Relaxed surfaces of Ti3RuO8 (Immm)

Miller indices refer to the conventional cell with roughly a = 6.0 Å, b = 6.6 Å, c = 6.6 Å. A slab's termination, or an adsorbate's site, needn't be the most stable one. Unless it was free, the lattice is the bulk crystal's, which may come from another functional.

A (001) slab (32 O, 4 Ru and 12 Ti atoms), relaxed in r2SCAN:
48
Lattice="5.9497 0 0 0 6.4775 0 0 0 27.1107" pbc="T T F"
O 1.496 0 7.328
O 4.453 0 7.328
Ti 0 0 8.374
Ru 2.975 0 8.494
O 0 2.016 8.516
O 2.975 2.017 8.483
O 0 4.461 8.516
O 2.975 4.461 8.483
Ti 1.476 3.239 8.841
Ti 4.474 3.239 8.841
O 1.476 0 9.868
O 4.474 0 9.868
O 1.524 3.239 10.624
O 4.426 3.239 10.624
Ti 1.508 0 11.745
Ti 4.442 0 11.745
O 0 1.274 11.879
O 2.975 1.272 11.875
O 0 5.203 11.879
O 2.975 5.206 11.875
Ru 0 3.239 11.953
Ti 2.975 3.239 12.148
O 1.519 3.239 13.274
O 4.431 3.239 13.274
O 1.456 0 13.834
O 4.494 0 13.834
Ti 0 0 14.96
Ru 2.975 0 15.156
O 0 1.967 15.233
O 2.975 1.964 15.23
O 0 4.51 15.233
O 2.975 4.513 15.23
Ti 1.467 3.239 15.364
Ti 4.483 3.239 15.364
O 1.451 0 16.484
O 4.499 0 16.484
O 1.5 3.239 17.24
O 4.45 3.239 17.24
Ti 1.499 0 18.267
Ti 4.451 0 18.267
O 0 1.222 18.624
O 2.975 1.223 18.592
Ru 0 3.239 18.613
O 0 5.256 18.624
O 2.975 5.255 18.592
Ti 2.975 3.239 18.735
O 1.478 3.239 19.78
O 4.471 3.239 19.78

A (010) slab (32 O, 4 Ru and 12 Ti atoms), relaxed in r2SCAN:
48
Lattice="5.9497 0 0 0 6.5362 0 0 0 26.9858" pbc="T T F"
O 0 0 7.249
O 2.975 0 7.293
Ti 1.471 0 8.316
Ti 4.478 0 8.316
O 1.537 2.018 8.461
O 4.412 2.018 8.461
O 1.537 4.518 8.461
O 4.412 4.518 8.461
Ru 0 3.268 8.756
Ti 2.975 3.268 8.855
O 0 0 9.774
O 2.975 0 9.853
O 0 3.268 10.572
O 2.975 3.268 10.654
Ti 0 0 11.583
Ru 2.975 0 11.697
O 1.443 1.315 11.829
O 4.506 1.315 11.829
O 1.443 5.221 11.829
O 4.506 5.221 11.829
Ti 1.511 3.268 12.035
Ti 4.438 3.268 12.035
O 0 3.268 13.181
O 2.975 3.268 13.171
O 0 0 13.813
O 2.975 0 13.803
Ti 1.463 0 14.949
Ti 4.486 0 14.949
O 1.532 1.953 15.155
O 4.418 1.953 15.155
O 1.532 4.583 15.155
O 4.418 4.583 15.155
Ru 0 3.268 15.287
Ti 2.975 3.268 15.402
O 0 0 16.33
O 2.975 0 16.413
O 0 3.268 17.131
O 2.975 3.268 17.21
Ti 0 0 18.129
Ru 2.975 0 18.228
O 1.437 1.25 18.523
O 4.512 1.25 18.523
O 1.437 5.286 18.523
O 4.512 5.286 18.523
Ti 1.504 3.268 18.668
Ti 4.446 3.268 18.668
O 0 3.268 19.691
O 2.975 3.268 19.735
